Relaxed structures from a DFT study of an extra F atom in amorphous TaN

They can include metastable forms, forms that only their symmetry keeps from distorting, and reference structures, such as a clean host or a free molecule. Many lattices were held, and may come from another functional. Learned potentials proposed many of the starting structures, and made any amorphous part.

A cell of the glass with one added F atom (1 F, 56 N and 56 Ta atoms), relaxed in r2SCAN:
113
Lattice="10.8388 -0.2124 0.128 -0.2173 11.0257 0.0145 0.1401 0.0187 11.3057" pbc="T T T"
N 4.329 10.661 0.222
Ta 9.441 3.443 0.393
N 6.94 7.511 0.412
N 1.581 9.264 0.625
N 8.004 1.898 0.677
Ta 5.816 9.284 0.837
Ta 0.122 10.957 0.805
Ta 0.4 5.712 1.039
N 10.019 7.276 1.02
N 5.474 2.107 1.301
N 5.125 4.982 1.299
Ta 1.21 2.752 1.434
N 2.221 0.775 1.503
Ta 6.874 3.713 1.465
Ta 3.968 3.447 1.675
Ta 3.457 6.475 1.744
Ta 8.221 0.118 1.896
N 2.241 4.792 1.875
Ta 3.17 9.947 1.938
N 10.469 3.718 2.223
Ta 6.293 6.466 2.228
Ta 8.494 8.197 2.187
Ta 0.594 8.31 2.326
N 10.22 0.766 2.406
N 2.641 8.063 2.726
N 0.131 6.332 3.046
Ta 5.764 1.133 3.242
Ta 9.095 4.986 3.16
N 7.058 4.736 3.321
N 7.809 1.565 3.489
N 4.043 2.499 3.458
N 1.234 2.595 3.534
N 4.586 6.317 3.508
Ta 5.812 9.356 3.454
Ta 2.586 1.033 3.633
Ta 9.855 2.311 3.724
Ta 1.199 4.732 3.844
N 7.01 7.636 3.772
N 4 10.414 3.809
N 9.832 8.354 3.881
Ta 10.062 10.353 3.867
N 1.254 10.288 3.968
Ta 2.49 8.702 4.692
Ta 7.154 3.116 4.767
N 8.943 6.135 4.993
N 2.027 6.542 5.032
Ta 0.016 7.063 5.039
Ta 6.992 5.834 5.223
Ta 8.181 8.489 5.18
N 10.273 0.866 5.344
Ta 3.933 5.85 5.251
Ta 7.895 0.393 5.378
N 2.668 4.119 5.433
Ta 4.25 2.743 5.464
N 5.529 4.337 5.464
N 5.943 1.401 5.555
Ta 1.078 2.639 5.641
N 2.934 1.127 5.778
Ta 4.478 10.669 5.829
N 4 8.528 5.999
N 6.609 9.711 6.124
Ta 1.027 10.861 6.1
Ta 9.525 4.327 6.189
N 1.113 8.692 6.203
N 8.198 2.416 6.368
N 5.426 6.515 6.446
Ta 1.522 5.285 6.819
N 8.891 8.226 7.014
N 10.523 6.065 7.183
N 7.721 5.047 7.257
Ta 5.638 8.288 7.304
Ta 9.73 1.43 7.428
N 1.153 1.706 7.6
N 4.431 3.037 7.564
N 10.24 10.353 7.617
Ta 5.656 4.798 7.659
Ta 2.738 9.053 7.714
Ta 6.141 1.768 7.8
Ta 8.13 9.971 7.81
Ta 3.323 1.069 7.913
Ta 10.672 8.223 7.913
N 9.963 3.476 8.167
Ta 8.139 6.748 8.243
F 6.261 10.781 8.522
N 1.866 4.491 8.784
N 4.225 8.02 8.819
Ta 8.083 3.778 9.034
N 7.026 8.428 8.981
Ta 0.78 10.96 9.01
N 7.561 1.851 9.34
Ta 10.73 5.295 9.265
Ta 2.839 6.379 9.316
N 2.853 10.501 9.279
Ta 0.631 2.75 9.368
Ta 3.588 3.531 9.432
N 4.67 5.291 9.379
N 4.807 1.645 9.572
N 9.656 7.315 9.629
Ta 5.653 7.059 10.008
Ta 9.176 0.794 10.415
Ta 8.407 8.943 10.473
N 10.243 10.021 10.524
N 1.24 6.305 10.566
Ta 0.532 8.244 10.588
Ta 3.493 8.994 10.609
Ta 3.222 0.913 10.883
Ta 6.344 1.158 10.972
N 7.696 4.292 10.965
N 3.743 6.982 11.132
Ta 8.633 6.1 11.199
N 7.34 10.585 11.205
N 3.048 2.946 11.305
N 10.915 1.771 11.353

A cell of the glass with one added F atom (1 F, 56 N and 56 Ta atoms), relaxed in r2SCAN:
113
Lattice="11.1741 0.145 -0.0161 0.1468 11.2452 0.08 -0.0188 0.0754 10.7747" pbc="T T T"
N 7.505 1.5 0.098
N 2.309 1.985 0.121
N 9.99 3.954 0.111
Ta 3.802 3.609 0.299
Ta 10.332 9.194 0.325
Ta 10.332 6.149 0.379
Ta 1.799 7.995 0.442
Ta 7.639 7.96 0.505
Ta 6.828 4.918 0.579
N 2.999 9.937 0.633
Ta 3.645 0.58 0.894
Ta 5.193 9.511 0.936
Ta 7.999 10.811 1.11
N 9.561 7.694 1.518
N 10.64 1.784 1.603
Ta 6.335 2.166 1.565
N 3.81 5.32 1.602
Ta 1.663 5.108 1.713
N 3.814 8.003 1.709
N 7.863 3.696 1.842
N 5.383 0.134 1.934
N 0.592 9.035 2.031
N 6.744 6.39 2.05
Ta 1.633 2.146 2.256
Ta 9.963 3.737 2.263
N 7.356 9.204 2.257
N 10.799 5.572 2.493
N 2.302 0.308 2.562
N 7.972 1.033 2.608
Ta 2.555 9.475 2.704
Ta 4.131 3.703 2.927
Ta 0.498 7.214 3.104
Ta 9.606 9.232 3.055
Ta 9.837 0.759 3.171
Ta 3.831 6.593 3.276
Ta 7.025 4.726 3.454
Ta 6.958 7.686 3.569
Ta 4.199 0.648 3.698
N 5.808 2.519 3.656
N 0.493 2.914 3.677
N 2.501 4.955 3.776
N 5.109 5.076 4.141
N 2.25 7.745 4.064
N 8.781 4.079 4.324
N 5.1 7.87 4.393
Ta 7.247 1.193 4.514
Ta 9.407 6.097 4.455
N 10.985 10.11 4.524
F 8.499 10.585 4.478
N 8.692 8.164 4.659
N 3.387 10.255 4.672
Ta 2.353 3.092 5.039
N 5.993 11.165 5.007
N 9.379 1.467 5.125
Ta 10.432 3.295 5.197
N 7.225 6.24 5.187
N 0.091 6.654 5.199
N 3.981 1.708 5.519
Ta 5.235 3.433 5.527
Ta 2.153 6.085 5.579
Ta 1.908 9.096 5.695
N 1.216 1.418 5.762
Ta 5.023 6.248 5.917
Ta 10.315 8.512 5.923
Ta 5.095 9.472 5.884
Ta 10.912 0.21 5.955
N 7.075 2.553 6.122
N 0.878 4.029 6.232
N 3.579 4.556 6.208
Ta 7.711 4.688 6.383
Ta 2.888 0.235 6.534
Ta 7.54 8.084 6.52
Ta 10.8 5.659 6.944
Ta 5.73 0.847 6.979
N 0.44 9.54 7.143
N 9.546 3.879 7.239
N 3.276 9.479 7.177
N 6.795 9.988 7.176
Ta 8.664 1.919 7.269
N 5.478 7.795 7.339
N 9.568 11.236 7.491
Ta 0.948 2.358 7.615
N 1.522 6.426 7.604
N 4.993 2.714 7.875
Ta 3.317 7.522 7.875
Ta 4.028 4.489 8.262
N 1.792 0.489 8.411
N 7.204 1.055 8.407
N 4.54 11.254 8.396
Ta 0.366 7.992 8.568
Ta 6.292 6.351 8.712
Ta 8.944 7.452 8.674
Ta 8.247 10.259 8.726
N 2.034 3.699 8.771
Ta 5.614 9.283 8.886
Ta 11.147 11.209 8.852
Ta 3.41 1.718 9.029
N 10.641 6.073 9.046
Ta 8.904 4.45 9.136
N 10.811 2 9.191
Ta 2.996 10.131 9.407
Ta 6.551 2.75 9.454
Ta 1.634 5.674 9.582
N 5.325 4.816 9.936
N 0.899 9.539 9.927
N 8.091 6.152 10.202
N 5.728 7.729 10.305
N 9.548 11.064 10.333
Ta 0.783 3.26 10.408
N 6.852 10.013 10.391
N 4.889 1.988 10.594
Ta 9.431 1.911 10.677
Ta 4.112 6.612 10.769

A cell of the glass with one added F atom (1 F, 56 N and 56 Ta atoms), relaxed in r2SCAN:
113
Lattice="10.9836 0.1176 -0.1858 0.1194 11.182 0.0872 -0.1883 0.0863 11.0105" pbc="T T T"
Ta 9.244 3.478 -0.042
N 4.754 1.641 0.124
Ta 7.071 5.614 0.223
N 1.497 9.749 0.194
Ta 4.377 10.795 0.202
N 8.407 9.937 0.476
N 10.138 1.577 0.601
N 2.195 5.898 0.637
Ta 1.234 0.619 0.684
Ta 4.212 5.185 0.776
N 9.556 6.199 0.808
F 7.118 1.286 1.016
Ta 1.227 4.093 1.172
Ta 5.388 7.854 1.297
N 8.026 4.058 1.442
Ta 8.654 8.008 1.412
Ta 3.429 2.203 1.532
Ta 6.168 3.119 1.455
N 5.705 9.896 1.49
Ta 0.527 6.874 1.567
N 10.575 8.847 1.553
Ta 10.023 10.821 1.603
N 3.057 11.224 1.89
N 7.053 6.822 2.052
N 1.422 2.283 2.246
Ta 1.621 9.344 2.245
Ta 7.388 10.708 2.269
N 4.366 3.88 2.432
N 4.311 6.558 2.394
Ta 9.381 5.112 2.648
Ta 10.436 2.192 2.67
N 0.505 5.138 2.783
N 8.883 0.777 2.922
Ta 5.913 5.366 3.183
Ta 4.596 10.448 3.151
N 1.421 7.675 3.449
N 8.067 9.289 3.38
N 6.019 0.551 3.618
Ta 2.07 0.85 3.735
N 6.579 3.43 3.66
Ta 3.583 7.689 3.889
Ta 4.757 2.362 3.974
N 9.235 3.37 3.957
N 2.633 9.774 4.028
Ta 7.694 1.813 4.217
Ta 8.361 7.612 4.451
N 0.165 1.147 4.629
Ta 1.057 5.971 4.559
N 9.558 5.981 4.628
N 2.801 2.516 4.693
N 5.118 9.092 4.705
Ta 9.726 10.743 4.654
N 3.037 5.768 4.959
N 6.675 6.454 4.952
Ta 7.879 4.592 5.165
N 9.834 8.733 5.302
Ta 0.966 8.824 5.317
Ta 6.673 10.517 5.428
N 0.469 4.288 5.542
Ta 10.282 2.727 5.75
Ta 4.948 5.404 5.854
Ta 3.508 9.975 5.87
Ta 2.349 3.899 6.044
Ta 5.974 7.967 6.325
Ta 3.31 1.466 6.436
N 0.881 6.991 6.376
Ta 0.785 0.131 6.458
N 5.123 11.286 6.53
N 6.303 3.965 6.686
Ta 10.246 5.57 6.672
Ta 6.005 1.973 6.827
Ta 3.005 7.085 6.812
Ta 8.497 0.631 6.923
N 1.3 2.264 6.993
N 8.273 5.456 7.003
Ta 9.011 9.018 7.191
N 3.495 4.912 7.426
N 4.267 8.641 7.366
N 0.469 9.561 7.544
N 2.749 11.022 7.644
N 9.699 2.07 7.698
N 5.742 6.397 7.789
Ta 8.169 3.575 7.958
N 9.731 7.198 8.056
N 4.462 2.213 8.302
Ta 0.711 7.745 8.396
Ta 4.74 10.444 8.438
N 0.657 5.28 8.494
Ta 7.664 6.72 8.497
Ta 0.261 3.197 8.609
Ta 5.265 4.544 8.668
N 8.969 10.497 8.754
N 2.705 7.087 8.902
Ta 4.764 7.595 9.314
Ta 1.637 10.39 9.257
Ta 2.567 5.009 9.352
Ta 9.813 1.037 9.623
Ta 2.927 2.056 9.649
N 0.893 1.31 9.659
Ta 6.107 1.911 9.74
N 8.218 5.021 9.686
Ta 7.288 9.483 9.664
N 8.048 2.258 9.795
Ta 10.129 5.949 9.775
N 3.565 9.446 9.874
N 6.016 11.039 9.866
Ta 10.226 9.442 10.334
N 0.274 7.486 10.48
N 6.654 7.725 10.502
N -0.056 3.989 10.58
N 5.708 4.027 10.629
Ta 2.321 8.021 10.796
N 2.785 3.692 10.968
